Relaxed crystal structures

NiCu (R-3m), relaxed in OFR2:
{"group": "R-3m", "cell": {"a": 2.469, "c": 12.186}, "sites": [["Ni", "3a", 0, 0, 0], ["Cu", "3b", 0, 0, 0.5]]}
